Relaxed structures from a DFT study of the aqueous equilibrium [Zr(OH)2(H2O)6]²⁺ + H3PO4 ⇌ [Zr(H2PO4)(OH)(H2O)6]²⁺ + H2O; ligand, in any protonation state: phosphate

They can include metastable forms and fragments. Learned potentials proposed many of the starting structures.

A dissolved species (15 H, 11 O, 1 P and 1 Zr atoms, charge +2, singlet), relaxed in B3LYP-D4 in a continuum of water:
28
pbc="F F F"
Zr -0.525 0.285 0.231
O 1.542 0.127 0.434
P 2.764 -0.795 0.368
O 2.401 -2.138 1.135
O 4.051 -0.266 0.858
O 2.786 -1.171 -1.197
O -0.296 -2.064 0.435
O -1.085 -0.242 2.049
O -0.455 1.902 -1.381
O 0.162 -0.603 -1.838
O -2.33 1.705 0.544
O -2.361 -0.506 -0.84
O 0.234 2.159 1.356
H -2.434 2.49 -0.019
H 1.187 2.315 1.247
H 1.081 -0.948 -1.857
H -1.332 0.389 2.741
H -3.217 -0.206 -0.492
H 0.02 1.639 -2.188
H -0.874 -2.403 1.141
H 3.478 -1.795 -1.475
H -0.207 3.015 1.232
H -0.212 2.822 -1.184
H -2.45 -1.449 -1.059
H -2.548 1.983 1.45
H 1.46 -2.392 0.988
H -0.386 -1.233 -2.334
H -0.454 -2.622 -0.346

A dissolved species (13 H, 10 O, 1 P and 1 Zr atoms, charge +2, singlet), relaxed in B3LYP-D4 in a continuum of water:
25
pbc="F F F"
Zr -0.117 0.068 0.146
O 1.09 1.508 -0.858
P 0.249 1.614 -2.175
O -0.888 0.623 -1.75
O 1.084 0.937 -3.357
O -0.155 2.963 -2.622
O 1.003 -1.483 -1.004
O 0.062 1.761 1.636
O 1.985 -0.186 1.023
O -1.679 -1.514 -0.432
O -0.316 -1.235 1.977
O -2.146 0.716 0.84
H -1.189 -1.574 2.238
H -1.537 -2.43 -0.137
H -2.318 1.328 1.574
H 0.584 -2.124 -1.6
H 2.626 0.433 0.63
H 0.867 2.304 1.566
H 1.398 0.036 -3.158
H 2.08 -0.098 1.987
H 1.839 -1.86 -0.684
H -2.901 0.111 0.759
H -0.07 1.574 2.581
H 0.336 -1.92 2.202
H -1.888 -1.553 -1.381

A dissolved species (13 H, 10 O, 1 P and 1 Zr atoms, charge +2, singlet), relaxed in B3LYP-D4 in a continuum of water:
25
pbc="F F F"
Zr -0.233 0.328 -0.767
O 1.659 -0.229 -0.075
P 2.426 -0.762 1.14
O 1.559 -1.928 1.789
O 3.811 -1.224 0.937
O 2.312 0.491 2.143
O -1.062 -0.879 1.03
O 0.228 1.533 -2.161
O 0.394 -1.528 -1.899
O -2.098 1.61 -0.463
O -2.008 -0.649 -1.768
O 0.229 1.771 0.892
H 0.593 -1.761 1.739
H 2.729 0.388 3.016
H -1.376 -0.386 1.808
H -1.731 -1.562 0.849
H 0.31 2.248 -2.804
H 1.342 -1.74 -1.858
H 0.089 -1.723 -2.802
H -2.616 1.49 0.352
H -2.007 2.569 -0.596
H -2.141 -1.612 -1.776
H -2.878 -0.238 -1.631
H 0.935 1.536 1.536
H -0.462 2.258 1.368

A dissolved species (11 H, 9 O, 1 P and 1 Zr atoms, charge +2, singlet), relaxed in B3LYP-D4 in a continuum of water:
22
pbc="F F F"
Zr 0.026 -0.204 0.013
O -0.401 3.531 0.72
P -0.865 2.119 1.29
O 0.411 1.225 1.504
O -1.731 2.356 2.461
O -1.467 1.274 0.109
O -0.522 -1.489 1.69
O -1.762 -1.029 -1.027
O 0.711 -2.095 -0.95
O 2.206 -0.299 0.39
O 0.635 0.83 -1.823
H 0.173 3.495 -0.066
H -0.896 -2.384 1.626
H -0.627 -1.172 2.603
H -1.938 -1.978 -1.147
H -2.615 -0.585 -0.878
H 0.35 -2.494 -1.76
H 1.45 -2.647 -0.644
H 2.646 0.435 0.851
H 2.857 -0.727 -0.192
H -0.002 1.314 -2.378
H 1.361 0.523 -2.393

A dissolved species (15 H, 11 O, 1 P and 1 Zr atoms, charge +2, singlet), relaxed in B3LYP-D4 in a continuum of water:
28
pbc="F F F"
Zr -0.81 -0.154 0.015
O 1.228 -0.634 0.377
P 2.522 -0.604 -0.445
O 3.713 -1.215 0.406
O 2.44 -1.352 -1.73
O 2.894 0.931 -0.634
O -1.129 0.33 2.193
O -2.599 -0.883 -0.4
O -0.249 -1.742 -1.546
O -0.521 0.865 -1.988
O -2.238 1.643 0.001
O 0.486 1.926 0.36
O -0.779 -2.14 1.175
H 3.918 -0.751 1.237
H 0.707 -1.73 -1.816
H 2.141 1.512 -0.364
H -1.197 1.256 2.483
H -0.615 -0.143 2.87
H -2.776 -1.814 -0.597
H -0.782 -1.763 -2.357
H 0.254 0.631 -2.528
H -0.634 1.828 -2.058
H -3.177 1.393 0.047
H -2.121 2.416 0.577
H 0.158 2.766 -0.004
H 0.688 2.109 1.294
H 0.019 -2.323 1.698
H -1.542 -2.36 1.735

A dissolved species (15 H, 11 O, 1 P and 1 Zr atoms, charge +2, singlet), relaxed in B3LYP-D4 in a continuum of water:
28
pbc="F F F"
Zr -0.062 0.063 0.158
O 0.538 1.175 -1.57
P 1.987 0.612 -1.743
O 1.998 -0.299 -0.478
O 1.997 -0.329 -3.04
O 3.082 1.598 -1.895
O -0.863 2.236 0.356
O 0.877 -1.531 1.463
O -1.697 -1.548 0.751
O -1.94 0.221 -1.166
O -1.086 0.449 2.197
O 1.327 1.327 1.496
O -0.031 -1.662 -1.433
H 2.273 1.191 1.326
H -1.797 0.821 -1.919
H 0.493 -2.434 -1.158
H -0.882 2.714 -0.49
H -1.323 -2.414 0.986
H 1.843 -1.59 1.364
H -0.575 0.872 2.907
H -1.551 -0.311 2.584
H -0.89 -2.008 -1.728
H -2.756 0.526 -0.731
H 1.313 -1.023 -2.98
H 1.167 2.286 1.471
H 0.68 -1.56 2.414
H -1.736 2.35 0.768
H -2.386 -1.731 0.089

A dissolved species with 12 outer waters (37 H, 22 O, 1 P and 1 Zr atoms, charge +2, singlet), relaxed in B3LYP-D4 in a continuum of water:
61
pbc="F F F"
Zr -0.286 0.697 -0.075
O 0.716 2.336 -1.126
P 0.073 2.125 -2.534
O -0.961 1.031 -2.125
O 1.177 1.431 -3.467
O -0.435 3.32 -3.243
O 1.152 -0.572 -1.21
O -0.418 2.485 1.325
O 1.696 0.762 0.97
O -1.483 -1.163 -0.579
O -0.427 -0.567 1.804
O -2.369 1.121 0.391
H -1.26 -1.064 1.869
H -1.07 -2.045 -0.362
H -2.717 1.927 0.864
H 0.841 -1.297 -1.815
H 2.385 1.326 0.546
H 0.392 3.018 1.338
H 1.559 0.637 -3.045
H 1.766 0.932 1.955
H 1.972 -0.93 -0.766
H -3.158 0.577 0.085
H -0.616 2.254 2.274
H 0.309 -1.249 1.893
H -1.777 -1.229 -1.51
O -1.808 -1.2 -3.44
H -1.463 -0.313 -3.187
H -1.042 -1.807 -3.353
O -4.558 -0.14 -0.321
H -4.819 -0.773 0.365
H -4.511 -0.67 -1.159
O 5.092 0.309 -0.181
H 4.517 1.098 -0.302
H 5.588 0.48 0.634
O 3.292 -1.68 -0.07
H 3.642 -2.413 -0.599
H 4.006 -0.986 -0.053
O 3.322 2.447 -0.468
H 3.527 3.277 -0.011
H 2.433 2.576 -0.879
O -0.27 -3.503 -0.098
H -0.795 -4.254 0.217
H 0.365 -3.282 0.625
O 0.396 -2.71 -2.655
H 1.091 -3.179 -3.141
H 0.214 -3.239 -1.845
O 1.439 -2.427 1.773
H 2.215 -2.156 1.223
H 1.792 -2.847 2.571
O -4.429 -1.509 -2.675
H -3.49 -1.483 -2.976
H -4.641 -2.45 -2.579
O -0.771 1.504 3.779
H -0.938 0.602 3.449
H -1.454 1.692 4.441
O -3.461 3.227 1.608
H -2.805 3.759 2.086
H -4.095 2.95 2.288
O 1.976 1.293 3.552
H 2.333 0.546 4.057
H 1.051 1.399 3.864

A dissolved species with 12 outer waters (37 H, 22 O, 1 P and 1 Zr atoms, charge +2, singlet), relaxed in B3LYP-D4 in a continuum of water:
61
pbc="F F F"
Zr -0.474 1.124 -0.157
O 0.507 2.533 -1.521
P -0.278 2.15 -2.812
O -1.316 1.19 -2.152
O 0.692 1.253 -3.724
O -0.795 3.25 -3.657
O 0.949 -0.303 -1.026
O -0.727 3.078 0.894
O 1.627 1.546 0.708
O -1.672 -0.809 -0.426
O -0.448 0.178 1.838
O -2.66 1.437 0.37
H -1.255 -0.322 2.148
H -1.371 -1.599 0.073
H -2.885 1.849 1.243
H 0.683 -1.215 -1.339
H 1.805 2.477 1.005
H 0.084 3.616 1.096
H 1.084 0.511 -3.226
H 1.991 0.958 1.389
H 1.87 -0.411 -0.664
H -3.124 0.584 0.319
H -1.337 3.134 1.669
H 0.316 -0.462 1.978
H -1.796 -1.11 -1.367
O 1.464 -1.626 2.016
H 1.881 -1.84 2.886
H 2.194 -1.47 1.375
O 1.682 4.158 1.235
H 1.963 4.554 0.367
H 2.061 4.691 1.949
O 3.26 -1.128 -0.032
H 3.361 -1.889 -0.662
H 4.107 -0.657 -0.019
O -2.41 -1.465 2.59
H -2.397 -1.68 3.536
H -1.95 -2.21 2.152
O 0.353 -2.782 -1.798
H -0.41 -2.541 -2.367
H -0.027 -3.056 -0.935
O -1.774 -1.47 -3.021
H -1.635 -0.514 -3.161
H -2.646 -1.694 -3.427
O -4.194 -2.098 -4.142
H -4.9 -2.178 -3.481
H -4.191 -2.956 -4.598
O 3.116 -3.118 -1.859
H 3.339 -4.019 -1.582
H 2.136 -3.105 -1.934
O 2.619 -2.232 4.423
H 2.465 -1.562 5.109
H 2.285 -3.057 4.811
O -2.736 2.803 2.684
H -2.59 2.339 3.524
H -3.382 3.502 2.874
O -0.599 -3.012 0.879
H 0.203 -2.671 1.349
H -0.707 -3.94 1.139
O 2.079 4.764 -1.338
H 2.961 4.575 -1.694
H 1.551 3.946 -1.506

A dissolved species with 12 outer waters (39 H, 23 O, 1 P and 1 Zr atoms, charge +2, singlet), relaxed in B3LYP-D4 in a continuum of water:
64
pbc="F F F"
Zr -0.186 -0.015 0.619
O 1.77 -0.682 0.783
P 2.764 -1.843 0.707
O 2.115 -3.047 1.513
O 4.124 -1.503 1.201
O 2.76 -2.371 -0.79
O -0.518 -2.234 1.208
O -0.762 -0.048 2.57
O 0.364 1.292 -1.162
O 0.1 -1.455 -1.234
O -1.382 1.919 0.798
O -2.202 -0.399 -0.26
O 1.158 1.68 1.475
H -1.454 2.553 0.048
H 2.14 1.606 1.346
H 1.002 -1.81 -1.353
H -0.665 0.783 3.058
H -2.589 0.345 -0.796
H -0.021 0.987 -2.012
H -0.977 -2.453 2.064
H 3.27 -1.787 -1.458
H 0.896 2.59 1.275
H 1.345 1.408 -1.314
H -2.367 -1.199 -0.817
H -2.257 1.928 1.274
H 1.126 -2.958 1.511
H -0.199 -1.082 -2.09
H -0.881 -2.88 0.536
O -1.804 3.708 -1.254
H -1.057 3.995 -1.803
H -2.286 4.52 -1.027
O -2.704 -2.266 -2.21
H -3.62 -2.335 -2.52
H -2.239 -1.712 -2.866
O -1.068 -0.012 -3.255
H -1.858 0.525 -3.003
H -0.885 0.176 -4.187
O 3 1.538 -1.5
H 3.388 1.554 -0.584
H 3.298 2.352 -1.933
O 5.855 2.941 2.06
H 5.59 3.479 2.823
H 6.19 3.584 1.415
O -1.78 -3.004 3.482
H -2.193 -3.871 3.351
H -2.521 -2.363 3.482
O -3.353 -0.7 2.897
H -2.394 -0.467 2.751
H -3.639 -1.079 2.051
O -3.717 1.96 2.127
H -4.48 2.041 1.533
H -3.757 1.036 2.47
O -1.576 -4.055 -0.437
H -1.951 -3.525 -1.176
H -0.897 -4.615 -0.844
O 3.975 -0.826 -2.459
H 3.673 -0.974 -3.369
H 3.637 0.072 -2.208
O 3.836 1.378 1.06
H 4.088 0.441 1.205
H 4.56 1.939 1.429
O -3.062 1.414 -2.047
H -2.731 2.322 -1.85
H -3.992 1.504 -2.304

A dissolved species with 12 outer waters (39 H, 23 O, 1 P and 1 Zr atoms, charge +2, singlet), relaxed in B3LYP-D4 in a continuum of water:
64
pbc="F F F"
Zr -0.145 -0.468 -0.014
O 1.763 -0.907 0.663
P 2.855 -1.948 0.937
O 2.179 -3.116 1.767
O 4.047 -1.39 1.631
O 3.2 -2.645 -0.445
O -0.35 -2.687 0.906
O -1.179 -0.295 1.754
O 0.844 0.632 -1.775
O 0.601 -2.105 -1.509
O -1.565 1.22 -0.578
O -1.859 -1.32 -1.141
O 0.765 1.457 0.839
H -1.206 1.988 -1.089
H 1.702 1.443 1.137
H 1.525 -2.388 -1.364
H -1.144 0.578 2.171
H -2.795 -0.969 -1.045
H 1.834 0.712 -1.661
H -0.834 -2.74 1.771
H 3.83 -2.12 -1.061
H 0.257 2.134 1.352
H 0.545 1.567 -1.905
H -1.922 -2.301 -1.221
H -2.176 1.601 0.102
H 1.217 -3.185 1.52
H 0.525 -1.86 -2.467
H -0.789 -3.325 0.295
O -3.209 2.327 1.288
H -3.916 2.903 0.959
H -3.646 1.509 1.627
O -0.224 3.103 -1.932
H -0.047 3.826 -1.269
H -0.563 3.526 -2.735
O 3.508 1.35 1.317
H 3.804 0.446 1.576
H 4.074 1.975 1.795
O 3.459 1.067 -1.406
H 3.738 1.872 -1.868
H 3.549 1.262 -0.439
O -1.797 -4.052 -0.984
H -2.592 -4.548 -0.733
H -1.365 -4.581 -1.674
O -3.903 -0.239 1.843
H -4.273 -0.679 2.623
H -2.929 -0.421 1.846
O -1.394 -2.422 3.386
H -1.38 -1.511 2.999
H -2.332 -2.629 3.513
O -0.778 3.287 2.068
H -1.709 2.993 1.917
H -0.701 3.487 3.013
O 0.488 -1.041 -3.994
H 0.556 -0.23 -3.449
H -0.397 -1.008 -4.39
O 0.112 4.927 0.014
H -0.181 4.422 0.808
H 1.033 5.17 0.194
O 4.677 -1.27 -2.029
H 5.611 -1.256 -1.771
H 4.333 -0.359 -1.841
O -4.375 -0.589 -0.816
H -4.364 -0.457 0.163
H -4.593 0.279 -1.188
